Relaxed structures: R-3m Ba3As2O8(01-15) on Fm-3m BaO(100)

2 cells of Ba3As2O8(01-15) on 8 of BaO(100), with [2-1-10] along [001]; the film is strained by +1.2% and −4.1% in the plane and +1.0% along its normal. The learned potential PET-MAD placed the film on the substrate, for up to three pairs of terminations. DFT then relaxed up to 6 Å on each side of the interface, with the rest of the substrate held and the rest of the film rigid, and the same atoms of each slab alone.

The interface (24 As, 92 Ba and 152 O atoms), relaxed in r2SCAN+rVV10:
268
Lattice="3.9007 3.9007 0 -15.6027 15.6027 0 0 0 51.2" pbc="T T F"
Ba 0 3.9 6.883
Ba 3.9 3.9 6.883
Ba -3.901 7.8 6.883
Ba -0.001 7.8 6.883
Ba -7.802 11.701 6.883
Ba -3.901 11.701 6.883
Ba -11.703 15.601 6.883
Ba -7.802 15.601 6.883
O -1.955 5.843 7.022
O 1.946 5.843 7.022
O -5.856 9.743 7.022
O -1.955 9.743 7.022
O -9.757 13.644 7.022
O -5.856 13.644 7.022
O -13.657 17.545 7.022
O -9.757 17.545 7.022
Ba -1.947 1.954 9.613
Ba 1.953 1.954 9.613
O -0.007 3.905 9.555
O 3.893 3.905 9.555
Ba -5.848 5.855 9.613
Ba -1.947 5.855 9.613
O -3.908 7.806 9.555
O -0.007 7.806 9.555
Ba -9.749 9.755 9.613
Ba -5.848 9.755 9.613
O -7.809 11.706 9.555
O -3.908 11.706 9.555
Ba -13.649 13.656 9.613
Ba -9.749 13.656 9.613
O -11.709 15.607 9.555
O -7.809 15.607 9.555
Ba 0 0 12.393
O -1.95 1.95 12.393
O 1.95 1.95 12.393
Ba -3.901 3.901 12.393
Ba 0 3.901 12.393
O -5.851 5.851 12.393
O -1.95 5.851 12.393
Ba -7.801 7.801 12.393
Ba -3.901 7.801 12.393
O -9.752 9.752 12.393
O -5.851 9.752 12.393
Ba -11.702 11.702 12.393
Ba -7.801 11.702 12.393
O -13.652 13.652 12.393
O -9.752 13.652 12.393
Ba -11.702 15.603 12.393
O 0 0 15.152
Ba -1.95 1.95 15.152
Ba 1.95 1.95 15.152
O -3.901 3.901 15.152
O 0 3.901 15.152
Ba -5.851 5.851 15.152
Ba -1.95 5.851 15.152
O -7.801 7.801 15.152
O -3.901 7.801 15.152
Ba -9.752 9.752 15.152
Ba -5.851 9.752 15.152
O -11.702 11.702 15.152
O -7.801 11.702 15.152
Ba -13.652 13.652 15.152
Ba -9.752 13.652 15.152
O -11.702 15.603 15.152
Ba 0 0 17.91
O -1.95 1.95 17.91
O 1.95 1.95 17.91
Ba -3.901 3.901 17.91
Ba 0 3.901 17.91
O -5.851 5.851 17.91
O -1.95 5.851 17.91
Ba -7.801 7.801 17.91
Ba -3.901 7.801 17.91
O -9.752 9.752 17.91
O -5.851 9.752 17.91
Ba -11.702 11.702 17.91
Ba -7.801 11.702 17.91
O -13.652 13.652 17.91
O -9.752 13.652 17.91
Ba -11.702 15.603 17.91
Ba 1.954 5.839 20.609
Ba -1.967 5.894 20.629
Ba -5.796 9.697 20.646
O -3.812 3.874 20.73
O -0.009 3.891 20.711
O -7.728 7.741 20.694
O -3.915 7.792 20.689
Ba -9.731 9.734 20.707
Ba -1.945 9.742 20.701
O -7.774 15.563 20.735
Ba -9.758 17.55 20.66
Ba 1.916 1.967 20.77
O 3.813 3.97 20.767
O -7.836 11.741 20.766
Ba -9.781 13.672 20.753
O -11.723 15.623 20.796
O -1.798 5.962 23.103
O -13.671 13.692 23.134
O -5.857 9.825 23.162
Ba -3.892 3.946 23.346
Ba -7.703 11.617 23.296
O 1.718 2.125 23.425
Ba -7.703 7.703 23.441
O -9.557 9.613 23.366
Ba -0.122 4.015 23.542
O -1.811 9.583 23.462
O -9.82 13.694 23.528
Ba -11.763 15.644 23.463
Ba -7.839 15.626 23.54
Ba -3.878 7.792 23.614
Ba -11.662 19.431 23.556
O 1.873 5.813 24.34
O -3.066 6.499 25.915
O -6.156 7.954 25.918
O -13.775 15.592 25.949
O -4.12 9.91 25.97
O -11.819 17.487 25.954
O -8.651 16.397 26.052
O -0.91 4.601 26.262
O -6.725 14.363 26.449
Ba 1.299 2.447 26.764
Ba 1.457 6.182 26.771
As -5.308 9.085 26.818
Ba -1.648 9.412 26.786
As -10.985 18.625 26.867
As -2.01 5.705 26.962
Ba -8.412 12.163 27.016
Ba -4.698 12.369 27.056
Ba -11.423 15.109 27.074
As -7.811 15.468 27.156
O 3.435 4.184 27.32
O -6.479 10.275 27.273
O -1.125 6.872 27.819
O -3.027 4.869 28.035
O -10.831 12.626 28.148
O -8.915 14.594 28.104
O -4.673 8.366 28.212
O -10.261 17.944 28.227
O -13.26 17.026 29.021
O -0.914 2.718 29.085
O 1 4.67 29.06
O -8.77 10.543 29.1
O -3.636 11.285 29.13
O -6.802 12.521 29.118
O -1.688 9.315 29.579
O -11.376 15.102 29.716
As -0.108 3.854 30.038
Ba -3.257 7.001 30.023
Ba 3.426 4.197 30.149
As -5.978 13.634 30.09
Ba -9.103 16.742 30.149
Ba 0.407 7.236 30.217
Ba -6.291 10.032 30.165
As -2.77 10.413 30.294
As -12.5 16.241 30.306
Ba -9.376 13.125 30.376
O -1.235 4.983 30.64
O -7.096 14.749 30.708
O 0.675 3.107 31.342
O -5.803 7.585 31.277
O -3.863 9.58 31.282
O -5.176 12.859 31.342
O -13.615 15.431 31.282
O -11.654 17.337 31.277
O -3.655 5.425 32.331
O 1.554 6.046 32.272
O -1.718 7.424 32.335
O -8.198 11.897 32.272
O -11.47 13.275 32.335
O -9.506 15.176 32.331
O 3.481 4.2 32.928
O -6.271 10.051 32.928
Ba 1.844 1.901 33.341
As -0.88 8.525 33.315
Ba -4.007 11.653 33.341
As -10.632 14.376 33.315
Ba -1.215 4.961 33.438
Ba -7.066 14.713 33.438
Ba -4.277 8.018 33.532
Ba -10.128 17.77 33.532
As 2.349 5.296 33.559
As -7.403 11.147 33.559
O -2.01 9.623 33.945
O -11.762 15.474 33.945
O -0.716 2.497 34.539
O 1.224 4.492 34.543
O -8.527 10.343 34.543
O -6.567 12.249 34.539
O -0.089 7.772 34.603
O -9.84 13.623 34.603
O -3.111 6.81 35.533
O -8.962 16.561 35.533
O -6.382 8.187 35.596
O -4.418 10.089 35.592
O -14.17 15.94 35.592
O -12.233 17.939 35.596
O -1.183 4.963 36.19
O -7.035 14.715 36.19
Ba 1.081 6.566 36.602
As -5.545 9.289 36.576
Ba -8.671 12.416 36.602
As -11.396 19.04 36.576
Ba -1.978 9.625 36.699
Ba -11.73 15.476 36.699
Ba 0.81 2.93 36.794
As -2.316 6.059 36.82
Ba -5.041 12.682 36.794
As -8.167 15.811 36.82
O 3.077 4.535 37.206
O -6.675 10.386 37.206
O -3.44 5.256 37.804
O -1.479 7.162 37.8
O -11.231 13.013 37.8
O -9.291 15.007 37.804
O -4.753 8.535 37.864
O -10.604 18.287 37.864
O -3.874 11.474 38.794
O -13.626 17.325 38.794
O -1.295 3.1 38.858
O 0.669 5.002 38.853
O -9.082 10.852 38.853
O -7.146 12.852 38.858
O -1.944 9.585 39.45
O -11.695 15.436 39.45
As -0.423 4.167 39.847
Ba -3.554 7.298 39.811
As -6.274 13.919 39.847
Ba -9.405 17.05 39.811
Ba 3.099 4.557 39.985
Ba -6.652 10.408 39.985
Ba 0.078 7.57 40.115
As -3.07 10.706 40.054
Ba -9.674 13.421 40.115
As -12.822 16.557 40.054
O -1.509 5.269 40.564
O -7.36 15.02 40.564
O 0.435 3.287 41.001
O -6.15 7.933 41.008
O -4.184 9.892 41.029
O -5.416 13.039 41.001
O -13.935 15.743 41.029
O -12.001 17.685 41.008
O 1.381 6.244 41.883
O -8.371 12.095 41.883
O -2.123 7.807 42.146
O -11.874 13.658 42.146
O -4.06 5.857 42.156
O -9.911 15.608 42.156
O 3.243 4.4 42.849
O -6.509 10.251 42.849
Ba -4.608 8.345 43.085
As -1.272 8.909 43.136
As -11.023 14.76 43.136
Ba -10.459 18.097 43.085
Ba 1.414 2.327 43.152
Ba -4.437 12.078 43.152
As 2.051 5.588 43.296
As -7.701 11.439 43.296
Ba -1.526 5.28 43.37
Ba -7.377 15.032 43.37
O -2.402 10.048 43.753
O -12.154 15.899 43.753
O -0.988 2.844 44.137
O 0.904 4.722 44.147
O -8.847 10.573 44.147
O -6.838 12.595 44.137
O -0.411 8.028 44.259
O -10.162 13.879 44.259

The strained slab of R-3m Ba3As2O8(01-15) alone (24 As, 36 Ba and 96 O atoms), relaxed in r2SCAN+rVV10:
156
Lattice="3.9007 3.9007 0 -15.6027 15.6027 0 0 0 32" pbc="T T F"
O -2.934 6.34 6.81
O -12.345 12.528 6.807
O -6.108 7.909 6.895
O -13.92 15.705 6.887
O -4.052 9.875 6.982
O -11.981 17.546 6.987
O -0.806 4.506 7.355
O -6.613 14.299 7.356
Ba -5.491 5.499 7.756
As -5.233 9.015 7.785
Ba -11.513 15.082 7.757
As -11.12 18.731 7.784
Ba -4.593 12.282 7.949
Ba 1.215 2.488 7.95
As -1.956 5.631 7.953
Ba 1.391 6.226 7.992
Ba -8.33 12.109 7.993
As -7.737 15.452 7.952
O 3.288 4.3 8.261
O -6.406 10.21 8.26
O -1.103 6.818 8.834
O -8.924 14.603 8.836
O -2.991 4.808 9.034
O -10.813 12.589 9.031
O -4.61 8.27 9.178
O -10.364 18.115 9.174
O -0.936 2.737 10.08
O 0.971 4.704 10.067
O -8.75 10.538 10.064
O -3.629 11.273 10.088
O -6.804 12.519 10.082
O -13.361 17.141 10.088
O -1.68 9.306 10.54
O -11.428 15.159 10.541
As -0.132 3.872 11.039
Ba -3.267 7.011 10.982
As -5.971 13.635 11.039
Ba -9.121 16.759 10.982
Ba 3.448 4.17 11.113
Ba -6.289 10.035 11.112
As -2.766 10.409 11.25
As -12.517 16.259 11.25
Ba 0.355 7.279 11.283
Ba -9.386 13.14 11.283
O -1.258 4.991 11.643
O -7.097 14.754 11.642
O -5.801 7.582 12.232
O -3.861 9.577 12.236
O -13.613 15.428 12.236
O -11.652 17.334 12.232
O 0.677 3.105 12.296
O -5.174 12.856 12.296
O 1.556 6.043 13.226
O -8.196 11.894 13.226
O -3.652 5.422 13.285
O -1.716 7.421 13.289
O -11.468 13.272 13.289
O -9.503 15.174 13.285
O 3.483 4.197 13.883
O -6.269 10.048 13.883
Ba 1.847 1.898 14.295
As -0.878 8.522 14.269
Ba -4.004 11.65 14.295
As -10.63 14.373 14.269
Ba -1.213 4.958 14.392
Ba -7.064 14.71 14.392
As 2.351 5.293 14.513
Ba -4.275 8.015 14.487
As -7.401 11.144 14.513
Ba -10.126 17.767 14.487
O -2.008 9.62 14.899
O -11.76 15.471 14.899
O -0.714 2.495 15.493
O 1.226 4.489 15.497
O -8.525 10.34 15.497
O -6.565 12.246 15.493
O -0.087 7.769 15.557
O -9.838 13.62 15.557
O -3.108 6.807 16.487
O -4.416 10.086 16.546
O -14.168 15.937 16.546
O -8.96 16.559 16.487
O -6.38 8.185 16.55
O -12.231 17.936 16.55
O -1.181 4.961 17.144
O -7.032 14.712 17.144
As -5.543 9.286 17.53
As -11.393 19.038 17.53
Ba 1.083 6.563 17.557
Ba -8.669 12.414 17.557
Ba 0.812 2.928 17.748
Ba -1.976 9.622 17.653
Ba -5.039 12.679 17.748
Ba -11.728 15.473 17.653
As -2.313 6.056 17.774
As -8.164 15.808 17.774
O 3.079 4.533 18.16
O -6.672 10.384 18.16
O -3.438 5.253 18.758
O -1.477 7.159 18.754
O -4.751 8.532 18.818
O -11.229 13.01 18.754
O -9.289 15.005 18.758
O -10.602 18.284 18.818
O -3.872 11.471 19.748
O -13.624 17.322 19.748
O -1.293 3.097 19.812
O 0.672 4.999 19.808
O -9.08 10.85 19.808
O -7.144 12.849 19.812
O -1.942 9.583 20.404
O -11.693 15.434 20.404
As -0.421 4.164 20.801
Ba -3.552 7.296 20.765
As -6.272 13.916 20.801
Ba -9.403 17.047 20.765
Ba 3.102 4.554 20.939
Ba -6.65 10.405 20.939
As -3.068 10.704 21.008
As -12.819 16.555 21.008
Ba 0.08 7.567 21.069
Ba -9.672 13.418 21.069
O -1.506 5.266 21.518
O -7.357 15.018 21.518
O 0.437 3.285 21.955
O -6.148 7.931 21.962
O -4.182 9.889 21.983
O -5.414 13.036 21.955
O -13.933 15.74 21.983
O -11.999 17.682 21.962
O 1.383 6.242 22.837
O -8.369 12.093 22.837
O -4.058 5.854 23.11
O -2.12 7.804 23.1
O -11.872 13.655 23.1
O -9.909 15.606 23.11
O 3.245 4.397 23.803
O -6.507 10.248 23.803
Ba -4.606 8.342 24.04
Ba -10.457 18.094 24.04
Ba 1.416 2.324 24.106
As -1.269 8.906 24.09
Ba -4.435 12.075 24.106
As -11.021 14.757 24.09
Ba -1.524 5.277 24.324
As 2.053 5.585 24.25
As -7.699 11.436 24.25
Ba -7.375 15.029 24.324
O -2.4 10.045 24.707
O -12.151 15.896 24.707
O -0.985 2.841 25.091
O 0.907 4.719 25.101
O -8.845 10.57 25.101
O -6.836 12.593 25.091
O -0.408 8.025 25.213
O -10.16 13.876 25.213
